Relaxed structures: P63/mmc AuSn(10-11) on Fm-3m TaN(100)

1 cell of AuSn(10-11) on 3 of TaN(100), with [1-210] along [001]; the film is strained by +1.2% and −2.2% in the plane and +0.8% along its normal. The learned potential PET-MAD placed the film on the substrate, for up to three pairs of terminations. DFT then relaxed up to 6 Å on each side of the interface, with the rest of the substrate held and the rest of the film rigid, and the same atoms of each slab alone.

The interface (8 Au, 18 N, 8 Sn and 18 Ta atoms), relaxed in r2SCAN+rVV10:
52
Lattice="3.1032 3.1032 0 -6.2063 3.1032 0 0 0 38.4" pbc="T T F"
N -3.381 3.003 6.89
N -0.277 3.003 6.89
N 2.826 3.003 6.89
Ta -1.831 1.448 7.252
Ta 1.272 1.448 7.252
Ta -1.831 4.551 7.252
Ta -3.341 3.025 9.177
Ta -0.238 3.025 9.177
Ta 2.865 3.025 9.177
N -1.789 1.476 9.428
N 1.314 1.476 9.428
N -1.789 4.58 9.428
N -3.404 3.011 11.432
N -0.301 3.011 11.432
N 2.802 3.011 11.432
Ta -1.844 1.462 11.643
Ta 1.259 1.462 11.643
Ta -1.844 4.565 11.643
Ta 3.019 3.117 13.615
Ta -3.137 3.178 13.635
Ta -0.028 3.157 13.62
N -1.604 1.617 13.869
N 1.462 1.562 13.903
N -1.579 4.713 13.867
N 2.909 3.029 15.818
N -0.117 3.174 15.91
N -3.154 3.098 15.953
Ta -1.56 1.519 16.077
Ta 1.365 1.484 16.143
Ta -1.711 4.757 16.067
Ta -0.017 0.086 18.13
Ta 0.023 3.057 18.143
N -1.653 1.645 18.224
Ta -3.27 3.245 18.208
N -1.568 4.657 18.196
N 1.528 1.657 18.4
Sn -0.269 3.447 20.985
Sn -2.729 5.896 21.043
Au -3.104 3.163 21.083
Au -1.328 1.414 22.565
Sn -3.063 3.134 23.944
Au -2.766 5.924 23.958
Sn 0.621 2.553 24.333
Au -1.178 4.361 25.646
Sn -2.922 6.106 26.992
Au 0.457 2.729 27.216
Sn -2.357 2.44 27.393
Au -4.094 4.172 28.759
Sn 0.326 2.853 30.064
Au -2.465 2.542 30.329
Sn -2.074 5.257 30.621
Au -0.711 0.779 31.523

The strained slab of P63/mmc AuSn(10-11) alone (8 Au and 8 Sn atoms), relaxed in r2SCAN+rVV10:
16
Lattice="3.1032 3.1032 0 -6.2063 3.1032 0 0 0 24" pbc="T T F"
Sn -0.625 3.289 6.619
Au -3.525 3.035 7.01
Sn -3.08 5.686 7.014
Au -1.665 1.25 8.272
Sn -3.355 2.943 9.798
Au -3.119 5.768 9.918
Sn 0.259 2.412 10.041
Au -1.44 4.169 11.507
Sn -3.185 5.915 12.852
Au 0.195 2.538 13.077
Sn -2.619 2.248 13.253
Au -4.356 3.98 14.619
Sn 0.064 2.661 15.924
Au -2.727 2.351 16.19
Sn -2.336 5.066 16.482
Au -0.973 0.588 17.384

The interface (8 Au, 18 N, 8 Sn and 18 Ta atoms), relaxed in r2SCAN+rVV10:
52
Lattice="3.1032 3.1032 0 -6.2063 3.1032 0 0 0 38.4" pbc="T T F"
N -3.381 3.003 7.168
N -0.277 3.003 7.168
N 2.826 3.003 7.168
Ta -1.831 1.448 7.529
Ta 1.272 1.448 7.529
Ta -1.831 4.551 7.529
Ta -3.341 3.025 9.454
Ta -0.238 3.025 9.454
Ta 2.865 3.025 9.454
N -1.789 1.476 9.705
N 1.314 1.476 9.705
N -1.789 4.58 9.705
N -3.404 3.011 11.709
N -0.301 3.011 11.709
N 2.802 3.011 11.709
Ta -1.844 1.462 11.92
Ta 1.259 1.462 11.92
Ta -1.844 4.565 11.92
Ta -3.416 2.902 13.89
Ta -0.368 2.911 13.917
N 1.419 1.548 14.017
Ta 2.887 3.135 13.976
N -1.916 4.497 14.143
N -1.939 1.349 14.179
Ta 1.113 1.394 16.111
N -0.225 3.04 16.128
N -3.458 2.949 16.202
N 2.78 2.865 16.26
Ta -1.793 1.473 16.408
Ta -1.841 4.411 16.373
N 1.28 1.337 18.198
Ta -0.441 2.854 18.382
Ta 2.643 3.078 18.443
Ta -3.353 2.846 18.46
N -1.981 4.546 18.506
N -2.006 1.31 18.658
Au 0.816 1.614 20.617
Au -3.541 2.923 21.413
Sn -0.892 3.374 21.532
Sn -3.29 5.732 22.004
Au -2.046 1.432 23.314
Sn -3.799 3.178 24.567
Au 2.708 2.872 24.808
Sn -0.099 2.578 25.071
Au -1.871 4.365 26.353
Sn 2.609 2.991 27.76
Au -0.227 2.721 27.941
Sn -3.045 2.438 28.101
Au -4.765 4.16 29.527
Au -2.959 2.352 30.926
Sn -0.291 2.782 30.883
Sn -2.734 5.233 31.241

The strained slab of P63/mmc AuSn(10-11) alone (8 Au and 8 Sn atoms), relaxed in r2SCAN+rVV10:
16
Lattice="3.1032 3.1032 0 -6.2063 3.1032 0 0 0 24" pbc="T T F"
Au 0.974 1.912 6.704
Sn -0.818 3.624 7.487
Au -3.496 3.227 7.896
Sn -3.131 5.999 8.098
Au -1.851 1.554 9.345
Sn -3.631 3.25 10.779
Sn 0.04 2.737 11.049
Au 2.855 2.991 10.961
Au -1.7 4.441 12.483
Sn 2.78 3.067 13.89
Au -0.057 2.797 14.072
Sn -2.874 2.514 14.231
Au -4.595 4.236 15.657
Sn -0.12 2.858 17.013
Au -2.789 2.428 17.056
Sn -2.563 5.309 17.372
